Relaxed point defects in Be2SnSiAs4 (I-4)

Each is one defect in a periodic cell, named by the atoms that it adds and removes. Nearby atoms may have rearranged, and its site needn't be the most stable one. Unless it was free, the lattice is the bulk crystal's, which may come from another functional.

Hg in place of one Be atom (As64Be31HgSi16Sn16), relaxed in r2SCAN:
128
Lattice="10.948 10.948 0 -10.948 10.948 0 0 10.948 10.9736" pbc="T T T"
Sn 2.737 19.149 -0.001
As -1.328 4.396 1.299
As -9.607 12.018 1.299
As -6.616 9.651 1.431
As -1.192 9.691 1.434
As 4.281 9.693 1.433
As -6.656 15.173 1.447
As -1.19 15.162 1.436
As 4.279 15.165 1.434
As -1.198 20.633 1.448
As 1.185 6.742 1.47
As -4.339 6.766 1.457
As -4.292 12.208 1.459
As 1.177 12.206 1.46
As 6.645 12.203 1.467
As -4.292 17.678 1.458
As 1.178 17.679 1.458
Si -2.795 5.522 2.734
Si 2.783 5.535 2.75
Be -5.47 8.224 2.75
Be 0 8.233 2.742
Be 5.472 8.224 2.732
Si -8.148 10.893 2.73
Si -2.736 10.95 2.741
Si 2.734 10.949 2.741
Be -5.467 13.698 2.742
Be 0.001 13.698 2.742
Be 5.466 13.699 2.74
Si -2.739 16.419 2.741
Si 2.732 16.42 2.742
Be -0.002 19.164 2.741
Hg -0.006 24.608 2.745
Si -2.794 21.836 2.752
As -1.482 7.033 4.031
As -3.988 9.397 4.033
As 1.48 9.398 4.033
As -6.944 12.491 4.027
As -1.475 12.5 4.04
As 3.996 12.498 4.04
As -3.993 14.868 4.034
As 1.481 14.866 4.032
As 6.948 14.874 4.021
As -6.916 18.02 4.042
As -1.476 17.968 4.04
As 3.995 17.971 4.04
As -4.031 20.295 4.035
As 1.487 20.334 4.021
As -9.29 15.017 4.171
As -1.669 23.293 4.201
Sn -0.008 5.496 5.502
Be -2.734 8.224 5.488
Be 2.742 8.232 5.489
Sn -0.005 10.939 5.489
Be -8.148 13.681 5.528
Be -2.734 13.695 5.487
Be 2.737 13.693 5.487
Be 8.15 13.715 5.53
Sn -5.48 16.417 5.484
Sn -0.003 16.41 5.488
Sn 5.465 16.411 5.488
Be -2.74 19.156 5.487
Be 2.736 19.163 5.486
Sn 0.002 21.849 5.504
Sn -5.478 21.884 5.484
Sn 5.475 21.886 5.487
As -3.925 12.428 6.925
As 1.545 12.427 6.929
As -9.401 17.912 6.931
As -3.928 17.895 6.93
As 1.545 17.9 6.927
As 7.02 17.901 6.923
As 3.915 20.417 6.946
As -3.948 23.377 6.942
As 1.544 23.375 6.915
As -1.556 25.893 6.942
As -1.559 9.47 6.951
As -7.013 14.941 6.969
As -1.558 14.943 6.952
As 3.913 14.942 6.952
As -7.031 20.425 6.954
As -1.56 20.405 6.954
Si 0 8.203 8.219
Be -2.737 10.963 8.23
Be 2.738 10.965 8.233
Si -5.469 13.684 8.236
Si -0.002 13.684 8.233
Si 5.465 13.68 8.235
Be -8.213 16.436 8.226
Be -2.736 16.434 8.231
Be 2.737 16.435 8.23
Be 8.212 16.435 8.227
Si -5.475 19.16 8.228
Si -0.006 19.166 8.22
Si 5.472 19.159 8.228
Be -2.734 21.911 8.224
Be 2.735 21.91 8.224
Si -0.001 24.633 8.223
As -1.259 12.135 9.524
As -4.225 15.236 9.517
As 1.26 15.237 9.529
As -6.735 17.606 9.511
As -1.253 17.624 9.499
As 4.219 17.605 9.518
As -9.689 20.688 9.506
As -4.206 20.711 9.518
As 1.259 20.712 9.52
As 6.734 20.711 9.526
As -6.719 23.08 9.513
As -1.254 23.08 9.512
As 4.215 23.079 9.514
As -4.213 26.182 9.521
As 1.26 26.183 9.521
As -1.255 28.55 9.513
Be 0.019 16.49 10.931
Be 10.933 21.842 10.925
Be -5.483 16.435 10.967
Be 5.48 16.429 10.968
Sn -2.744 19.148 10.972
Sn 2.733 19.154 10.968
Be -5.462 21.902 10.967
Be 0.001 21.906 10.968
Be 5.471 21.908 10.968
Sn -8.179 24.636 10.952
Sn -2.739 24.623 10.968
Sn 2.731 24.621 10.97
Sn 8.176 24.624 10.955
Be 0 27.377 10.968
Sn -2.739 30.094 10.969
